Relaxed structures: Na2HfI6

Sheets with different numbers of (0001) layers were taken from layered Na2HfI6, stacked as in the bulk. Indices refer to the conventional cell of the ordered crystal (R-3). Each sheet stands free in vacuum, and its atoms and in-plane lattice relaxed.

Na2HfI6 (R-3), relaxed in rev-vdW-DF2 (Quantum ESPRESSO):
{"group": "R-3", "cell": {"a": 7.656, "c": 20.264}, "sites": [["Hf", "3a", 0, 0, 0], ["I", "18f", 0.0138, 0.7056, 0.084], ["Na", "6c", 0, 0, 0.3266]]}

A sheet of Na2HfI6 (R-3), 1 layer, relaxed in HSE06+D3 (VASP):
9
Lattice="7.6931 0 0 -3.8465 6.6624 0 0 0 16.4017" pbc="T T F"
I 5.4 0 6.51
I 1.147 1.986 6.51
I -2.7 4.676 6.51
Hf 0 0 8.201
Na 3.847 2.221 8.201
Na 0 4.442 8.201
I 2.293 0 9.892
I -1.147 1.986 9.892
I 2.7 4.676 9.892

A sheet of Na2HfI6 (R-3), 1 layer, relaxed in rev-vdW-DF2 (Quantum ESPRESSO):
9
Lattice="7.6777 0 0 -3.8389 6.6491 0 0 0 16.4017" pbc="T T F"
I 5.37 0 6.499
I 1.154 1.999 6.499
I -2.685 4.65 6.499
Hf 0 0 8.201
Na 3.839 2.216 8.201
Na 0 4.433 8.201
I 2.308 0 9.902
I -1.154 1.999 9.902
I 2.685 4.65 9.902

A sheet of Na2HfI6 (R-3), 1 layer, relaxed in r2SCAN+D3(BJ) (VASP):
9
Lattice="7.6025 0 0 -3.8012 6.5839 0 0 0 16.4017" pbc="T T F"
I 5.305 0 6.504
I 1.149 1.99 6.504
I -2.652 4.594 6.504
Hf 0 0 8.201
Na 3.801 2.195 8.201
Na 0 4.389 8.201
I 2.298 0 9.898
I -1.149 1.99 9.898
I 2.652 4.594 9.898

A sheet of Na2HfI6 (R-3), 2 layers, relaxed in HSE06+D3 (VASP):
18
Lattice="7.6897 0 0 -3.8448 6.6595 0 0 0 23.1046" pbc="T T F"
I 5.395 0.042 6.394
I 1.184 1.967 6.394
I 4.956 4.651 6.394
Na 0 4.44 8.025
Hf 0 0 8.079
Na 3.845 2.22 8.163
I -1.103 2.009 9.769
I 2.656 4.7 9.769
I -1.553 6.61 9.769
I 4.948 0.211 13.336
I 1.553 2.269 13.336
I 5.033 4.18 13.336
Na 0 0 14.942
Hf 3.845 2.22 15.025
Na 0 4.44 15.079
I 2.661 0.253 16.711
I 6.14 2.178 16.711
I 2.734 4.228 16.711

A sheet of Na2HfI6 (R-3), 2 layers, relaxed in rev-vdW-DF2 (Quantum ESPRESSO):
18
Lattice="7.6695 0 0 -3.8348 6.642 0 0 0 23.1046" pbc="T T F"
I 5.362 0.067 6.482
I 1.211 1.965 6.482
I 4.931 4.611 6.482
Na 0 4.428 8.071
Hf 0 0 8.187
Na 3.835 2.214 8.286
I -1.089 2.037 9.883
I 2.615 4.681 9.883
I -1.526 6.566 9.883
I 4.923 0.177 13.221
I 1.526 2.29 13.221
I 5.055 4.175 13.221
Na 0 0 14.819
Hf 3.835 2.214 14.918
Na 0 4.428 15.033
I 2.623 0.249 16.622
I 6.142 2.147 16.622
I 2.739 4.245 16.622

A sheet of Na2HfI6 (R-3), 2 layers, relaxed in r2SCAN+D3(BJ) (VASP):
18
Lattice="7.5966 0 0 -3.7983 6.5788 0 0 0 23.1046" pbc="T T F"
I 5.298 0.026 6.455
I 1.172 1.977 6.455
I 4.925 4.575 6.455
Na 0 4.386 8.114
Hf 0 0 8.151
Na 3.798 2.193 8.191
I -1.116 2.008 9.844
I 2.618 4.608 9.844
I -1.501 6.542 9.844
I 4.915 0.185 13.261
I 1.501 2.23 13.261
I 4.979 4.164 13.261
Na 0 0 14.914
Hf 3.798 2.193 14.954
Na 0 4.386 14.991
I 2.626 0.216 16.65
I 6.097 2.167 16.65
I 2.672 4.197 16.65

A sheet of Na2HfI6 (R-3), 3 layers, relaxed in HSE06+D3 (VASP):
27
Lattice="7.695 0 0 -3.8475 6.6641 0 0 0 29.8076" pbc="T T F"
I 5.395 0.05 6.399
I 1.193 1.967 6.399
I 4.954 4.647 6.399
Na 0 4.443 8.032
Hf 0 0 8.072
Na 3.847 2.221 8.2
I -1.094 2.01 9.767
I 2.653 4.711 9.767
I -1.559 6.606 9.767
I 4.902 0.18 13.227
I 1.552 2.329 13.227
I 5.089 4.155 13.227
Na 0 0 14.733
Hf 3.847 2.221 14.904
Na 0 4.443 15.074
I 2.606 0.287 16.58
I 6.143 2.114 16.58
I 2.793 4.263 16.58
I 1.094 2.432 20.041
I -2.288 4.5 20.041
I 1.194 6.395 20.041
Na 3.847 2.221 21.607
Hf 0 4.443 21.736
Na 0 0 21.775
I -1.193 2.476 23.409
I 2.3 4.393 23.409
I -1.107 6.459 23.409

A sheet of Na2HfI6 (R-3), 3 layers, relaxed in rev-vdW-DF2 (Quantum ESPRESSO):
27
Lattice="7.6702 0 0 -3.8351 6.6426 0 0 0 29.8076" pbc="T T F"
I 5.362 0.067 6.495
I 1.212 1.966 6.495
I 4.931 4.61 6.495
Na 0 4.428 8.086
Hf 0 0 8.198
Na 3.835 2.214 8.3
I -1.089 2.036 9.895
I 2.616 4.682 9.895
I -1.527 6.567 9.895
I 4.902 0.163 13.208
I 1.526 2.316 13.208
I 5.078 4.164 13.208
Na 0 0 14.753
Hf 3.835 2.214 14.904
Na 0 4.428 15.055
I 2.593 0.265 16.6
I 6.145 2.113 16.6
I 2.768 4.265 16.6
I 1.089 2.392 19.913
I -2.308 4.504 19.913
I 1.219 6.389 19.913
Na 3.835 2.214 21.507
Hf 0 4.428 21.61
Na 0 0 21.722
I -1.212 2.463 23.312
I 2.308 4.362 23.312
I -1.096 6.461 23.312

A sheet of Na2HfI6 (R-3), 3 layers, relaxed in r2SCAN+D3(BJ) (VASP):
27
Lattice="7.5945 0 0 -3.7972 6.577 0 0 0 29.8076" pbc="T T F"
I 5.296 0.059 6.436
I 1.2 1.961 6.436
I 4.895 4.557 6.436
Na 0 4.385 8.027
Hf 0 0 8.128
Na 3.797 2.192 8.233
I -1.09 2.02 9.821
I 2.593 4.623 9.821
I -1.503 6.511 9.821
I 4.852 0.149 13.216
I 1.5 2.3 13.216
I 5.039 4.128 13.216
Na 0 0 14.73
Hf 3.797 2.192 14.904
Na 0 4.385 15.078
I 2.556 0.257 16.592
I 6.094 2.085 16.592
I 2.742 4.235 16.592
I 1.09 2.365 19.987
I -2.294 4.451 19.987
I 1.205 6.338 19.987
Na 3.797 2.192 21.574
Hf 0 4.385 21.679
Na 0 0 21.781
I -1.2 2.424 23.372
I 2.298 4.326 23.372
I -1.098 6.405 23.372
